Relaxed surfaces of ScPd5Ni4Ti2 (P4/mmm)

Miller indices refer to the conventional cell with roughly a = 3.8 Å, c = 11.3 Å. A slab's termination, or an adsorbate's site, needn't be the most stable one. Unless it was free, the lattice is the bulk crystal's, which may come from another functional.

A (113) slab (20 Ni, 25 Pd, 5 Sc and 10 Ti atoms), relaxed in r2SCAN:
60
Lattice="5.381 0 0 2.6905 13.8717 0 0 0 23.8349" pbc="T T F"
Pd 2.691 2.896 7.421
Pd 1.335 5.381 7.462
Pd 4.046 5.381 7.462
Sc 5.381 12.286 7.49
Ti 5.381 2.917 7.624
Pd 5.381 7.787 7.564
Pd 2.691 12.291 7.617
Ni 1.376 0.71 7.669
Ni 4.005 0.71 7.669
Ti 2.691 7.844 7.749
Ni 3.94 9.92 7.702
Ni 6.822 9.92 7.702
Ti 2.691 1.36 9.586
Pd 5.381 1.374 9.708
Pd 1.345 3.792 9.684
Pd 4.036 3.792 9.684
Ti 5.381 6.222 9.663
Ni 4.05 8.378 9.724
Ni 6.712 8.378 9.724
Pd 5.381 10.759 9.748
Pd 2.691 6.18 9.759
Sc 2.691 10.758 9.78
Ni 4.072 13.059 9.774
Ni 6.69 13.059 9.774
Ni 1.335 6.834 11.845
Ni 4.046 6.834 11.845
Ti 2.691 13.649 11.832
Pd 1.345 2.239 11.917
Pd 4.036 2.239 11.917
Pd 5.381 4.643 11.936
Pd 2.691 9.175 11.917
Sc 5.381 9.175 11.917
Pd 5.381 13.707 11.899
Ti 2.691 4.701 12.003
Ni 4.046 11.516 11.99
Ni 6.716 11.516 11.99
Pd 2.691 3.105 14.127
Ni 1.309 5.291 14.061
Ni 4.072 5.291 14.061
Sc 2.691 7.592 14.055
Pd 5.381 7.591 14.087
Ni 4.05 9.972 14.111
Ni 6.712 9.972 14.111
Pd 2.691 12.171 14.076
Pd 1.345 0.686 14.151
Pd 4.036 0.686 14.151
Ti 5.381 3.119 14.249
Ti 5.381 12.128 14.172
Ni 3.94 8.43 16.133
Ni 6.822 8.43 16.133
Ti 2.691 10.507 16.086
Ti 2.691 1.561 16.21
Ni 1.315 3.769 16.166
Ni 4.066 3.769 16.166
Pd 2.691 6.06 16.218
Sc 5.381 6.064 16.345
Pd 5.381 10.563 16.271
Pd 5.381 1.582 16.414
Pd 4.046 12.969 16.373
Pd 6.716 12.969 16.373

A (001) slab (4 Ni, 5 Pd, 1 Sc and 2 Ti atoms), relaxed in r2SCAN with the first 4 atoms held:
12
Lattice="3.805 0 0 0 3.805 0 0 0 24.1847" pbc="T T F"
Ni 1.902 0 11.185
Ni 0 1.902 11.185
Sc 0 0 13.091
Pd 1.902 1.902 13.091
Pd 1.902 0 7.514
Pd 0 1.902 7.514
Ti 0 0 9.415
Pd 1.902 1.902 9.452
Ni 1.902 0 15.031
Ni 0 1.902 15.031
Ti 0 0 16.585
Pd 1.902 1.902 16.776

A (112) slab (20 Ni, 25 Pd, 5 Sc and 10 Ti atoms), relaxed in r2SCAN with the first 24 atoms held:
60
Lattice="5.381 0 0 0 12.4992 0 0 0 26.5762" pbc="T T F"
Pd 0 5.735 11.132
Ti 2.691 5.772 11.149
Pd 1.345 3.354 11.486
Pd 4.036 3.354 11.486
Ti 0 0.936 11.824
Pd 2.691 0.972 11.841
Ni 1.345 11.324 12.307
Ni 4.036 11.324 12.307
Pd 0 9.024 12.701
Sc 2.691 9.024 12.701
Ni 1.345 6.725 13.094
Ni 4.036 6.725 13.094
Ti 0 4.613 13.578
Pd 2.691 4.577 13.56
Pd 1.345 2.196 13.915
Pd 4.036 2.196 13.915
Pd 0 12.313 14.269
Ti 2.691 12.277 14.252
Ni 1.345 10.165 14.735
Ni 4.036 10.165 14.735
Sc 0 7.866 15.129
Pd 2.691 7.866 15.129
Ni 1.345 5.567 15.523
Ni 4.036 5.567 15.523
Ni 1.455 1.003 7.707
Ni 3.926 1.003 7.707
Sc 2.691 11.249 7.814
Pd 0 11.298 7.893
Ni 1.242 8.995 8.404
Ni 4.139 8.995 8.404
Pd 2.691 6.902 8.717
Ti 0 6.977 8.844
Pd 1.355 4.552 9.019
Pd 4.026 4.552 9.019
Ti 2.691 2.124 9.441
Pd 0 2.164 9.413
Ni 1.353 12.478 9.894
Ni 4.028 12.478 9.894
Sc 0 10.191 10.295
Pd 2.691 10.189 10.278
Ni 1.356 7.871 10.697
Ni 4.025 7.871 10.697
Pd 0 3.409 15.951
Ti 2.691 3.468 16.092
Pd 1.342 1.034 16.374
Pd 4.039 1.034 16.374
Pd 2.691 11.179 16.668
Ti 0 11.132 16.806
Ni 1.388 8.993 17.147
Ni 3.993 8.993 17.147
Pd 0 6.733 17.537
Sc 2.691 6.694 17.615
Ni 1.366 4.416 17.856
Ni 4.015 4.416 17.856
Ti 0 2.26 18.255
Pd 2.691 2.289 18.457
Pd 1.332 12.316 18.839
Pd 4.049 12.316 18.839
Ti 2.691 10.07 18.871
Pd 0 9.908 19.075

A (100) slab (12 Ni, 15 Pd, 3 Sc and 6 Ti atoms), relaxed in r2SCAN with the first 12 atoms held:
36
Lattice="3.805 0 0 0 11.2816 0 0 0 24.4124" pbc="T T F"
Sc 0 0 11.255
Ni 1.902 1.906 11.255
Ti 0 3.604 11.255
Pd 1.902 5.641 11.255
Ti 0 7.678 11.255
Ni 1.902 9.376 11.255
Pd 1.902 0 13.157
Ni 0 1.906 13.157
Pd 1.902 3.644 13.157
Pd 0 5.641 13.157
Pd 1.902 7.638 13.157
Ni 0 9.376 13.157
Sc 0 0 7.312
Pd 1.902 5.641 7.327
Ti 0 3.514 7.538
Ti 0 7.767 7.538
Ni 1.902 1.919 7.633
Ni 1.902 9.362 7.633
Pd 1.902 0 9.32
Ni 0 1.896 9.334
Pd 0 5.641 9.257
Ni 0 9.385 9.334
Pd 1.902 3.697 9.363
Pd 1.902 7.584 9.363
Sc 0 0 15.034
Ni 1.902 1.918 15.07
Ti 0 3.632 15.137
Pd 1.902 5.641 15.128
Ti 0 7.65 15.137
Ni 1.902 9.364 15.07
Ni 0 1.877 16.737
Ni 0 9.404 16.737
Pd 1.902 0 16.898
Pd 1.902 3.589 16.977
Pd 0 5.641 17.02
Pd 1.902 7.693 16.977

A (112) slab (40 Ni, 50 Pd, 10 Sc and 20 Ti atoms), relaxed in r2SCAN:
120
Lattice="5.381 0 0 0 24.9985 0 0 0 27.0421" pbc="T T F"
Sc 0 24.934 7.584
Pd 2.691 24.987 7.66
Ni 1.426 10.027 8.04
Ni 3.955 10.027 8.04
Ni 1.435 22.706 8.075
Ni 3.946 22.706 8.075
Pd 0 7.933 8.208
Pd 0 20.6 8.341
Ti 2.691 8.065 8.433
Ti 2.691 20.668 8.519
Pd 1.336 5.593 8.551
Pd 4.045 5.593 8.551
Pd 1.336 18.222 8.626
Pd 4.045 18.222 8.626
Pd 2.691 3.152 8.939
Pd 2.691 15.768 8.975
Ti 0 3.241 9.155
Ti 0 15.84 9.175
Ni 1.281 1.12 9.534
Ni 4.1 1.12 9.534
Ni 1.333 13.672 9.543
Ni 4.048 13.672 9.543
Pd 0 11.397 9.784
Sc 2.691 11.393 9.816
Pd 0 23.842 9.989
Sc 2.691 23.83 10.003
Ni 1.323 9.003 10.242
Ni 4.058 9.003 10.242
Ni 1.331 21.526 10.38
Ni 4.05 21.526 10.38
Ti 0 6.854 10.572
Pd 2.691 6.817 10.675
Ti 0 19.402 10.67
Pd 2.691 19.376 10.78
Pd 1.351 4.448 11.022
Pd 4.03 4.448 11.022
Pd 1.346 17.012 11.07
Pd 4.035 17.012 11.07
Ti 2.691 14.582 11.341
Ti 2.691 2.079 11.421
Pd 0 2.1 11.509
Pd 0 14.638 11.482
Ni 1.356 12.48 11.91
Ni 4.025 12.48 11.91
Ni 1.354 24.977 12.03
Ni 4.027 24.977 12.03
Sc 0 10.223 12.23
Pd 2.691 10.182 12.234
Sc 0 22.685 12.424
Pd 2.691 22.674 12.418
Ni 1.332 7.866 12.595
Ni 4.049 7.866 12.595
Ni 1.339 20.372 12.741
Ni 4.042 20.372 12.741
Pd 0 5.709 13.071
Ti 2.691 5.777 13.132
Pd 0 18.22 13.16
Ti 2.691 18.292 13.215
Pd 1.345 3.354 13.521
Pd 4.036 3.354 13.521
Pd 1.345 15.853 13.521
Pd 4.036 15.853 13.521
Ti 0 13.415 13.828
Ti 0 0.93 13.91
Pd 2.691 13.486 13.882
Pd 2.691 0.999 13.971
Ni 1.352 11.334 14.301
Ni 4.029 11.334 14.301
Ni 1.358 23.84 14.447
Ni 4.023 23.84 14.447
Pd 0 9.032 14.625
Sc 2.691 9.022 14.618
Pd 0 21.524 14.808
Sc 2.691 21.483 14.812
Ni 1.337 6.73 15.012
Ni 4.044 6.73 15.012
Ni 1.335 19.227 15.132
Ni 4.046 19.227 15.132
Pd 2.691 4.608 15.533
Ti 0 4.629 15.621
Pd 2.691 17.068 15.56
Ti 0 17.125 15.701
Pd 1.339 2.259 16.02
Pd 4.042 2.259 16.02
Pd 1.344 14.695 15.972
Pd 4.037 14.695 15.972
Pd 0 12.33 16.262
Ti 2.691 12.304 16.372
Pd 0 24.889 16.368
Ti 2.691 24.853 16.47
Ni 1.359 10.181 16.662
Ni 4.022 10.181 16.662
Ni 1.367 22.703 16.8
Ni 4.014 22.703 16.8
Sc 0 7.876 17.039
Pd 2.691 7.864 17.053
Sc 0 20.313 17.226
Pd 2.691 20.309 17.258
Ni 1.409 5.588 17.508
Ni 3.972 5.588 17.508
Ni 1.357 18.034 17.499
Ni 4.024 18.034 17.499
Ti 2.691 3.467 17.887
Ti 2.691 15.866 17.867
Pd 0 3.556 18.103
Pd 0 15.938 18.067
Pd 1.355 13.485 18.416
Pd 4.026 13.485 18.416
Pd 1.354 1.114 18.491
Pd 4.027 1.114 18.491
Ti 0 11.039 18.523
Ti 0 23.642 18.609
Pd 2.691 11.107 18.701
Pd 2.691 23.773 18.834
Ni 1.256 9.001 18.967
Ni 4.125 9.001 18.967
Ni 1.264 21.679 19.002
Ni 4.117 21.679 19.002
Pd 0 6.719 19.382
Sc 2.691 6.772 19.458
